Relaxed point defects in FeAsS (P21/c)

Each is one defect in a periodic cell, named by the atoms that it adds and removes. Nearby atoms may have rearranged, and its site needn't be the most stable one. Unless it was free, the lattice is the bulk crystal's, which may come from another functional.

One As vacancy (As23Fe24S24, net moment 1 μB), relaxed in r2SCAN:
71
Lattice="1.4718 0 10.6168 7.81 -5.6429 -5.3119 7.81 5.6429 -5.3119" pbc="T T T"
S 14.365 -0.736 -9.689
As 12.811 0.732 -8.65
Fe 12.728 -0.041 -6.398
S 14.749 0.734 -6.24
As 11.773 2.088 -5.996
As 9.558 3.554 -4.625
S 12.226 -0.75 -4.396
S 6.525 -0.717 -4.369
Fe 14.27 0.046 -4.227
Fe 8.517 0.144 -4.231
Fe 11.729 -2.803 -3.762
Fe 5.968 -2.777 -3.734
Fe 5.971 2.873 -3.737
Fe 11.665 2.866 -3.738
S 7.957 -3.58 -3.576
S 7.989 2.106 -3.582
As 4.995 0.745 -3.33
As 10.689 0.726 -3.348
As 8.492 -0.725 -1.985
As 14.181 -0.74 -1.972
As 8.491 4.91 -1.963
S 11.182 -2.098 -1.76
S 5.514 -2.082 -1.708
S 5.509 3.56 -1.711
S 11.209 3.554 -1.714
Fe 7.542 -2.87 -1.584
Fe 7.535 2.774 -1.568
Fe 4.916 -0.047 -1.081
Fe 10.604 -0.045 -1.086
Fe 16.309 -0.047 -1.089
S 6.942 0.728 -0.938
S 12.632 0.731 -0.942
As 9.664 -3.554 -0.693
As 3.957 2.085 -0.676
As 9.658 2.084 -0.681
As 7.436 -2.089 0.701
As 13.124 -2.086 0.673
As 7.435 3.557 0.691
S 4.452 -0.737 0.947
S 10.148 -0.745 0.941
Fe 6.484 0.04 1.084
Fe 12.17 0.047 1.089
Fe 0.775 0.074 1.09
Fe 9.554 -2.779 1.559
Fe 9.558 2.871 1.574
S 5.877 -3.563 1.713
S 11.579 -3.565 1.687
S 5.908 2.078 1.722
S 11.577 2.084 1.708
As 8.592 -4.904 1.964
As 2.904 0.744 1.968
As 8.606 0.728 1.977
As 6.39 -0.745 3.341
As 12.082 -0.749 3.362
S 9.095 3.56 3.594
Fe 5.422 -2.876 3.736
Fe 11.17 -2.908 3.692
S 9.153 -2.099 3.668
Fe 11.123 2.778 3.734
Fe 5.444 2.765 3.751
Fe 2.804 -0.051 4.22
Fe 8.503 -0.036 4.248
S 4.835 0.732 4.364
S 10.516 0.752 4.365
As 7.557 -3.553 4.625
As 7.542 2.093 4.622
As 5.311 -2.092 5.986
S 2.338 -0.735 6.249
Fe 4.362 0.043 6.384
As 4.266 -0.74 8.645
S 2.716 0.728 9.656
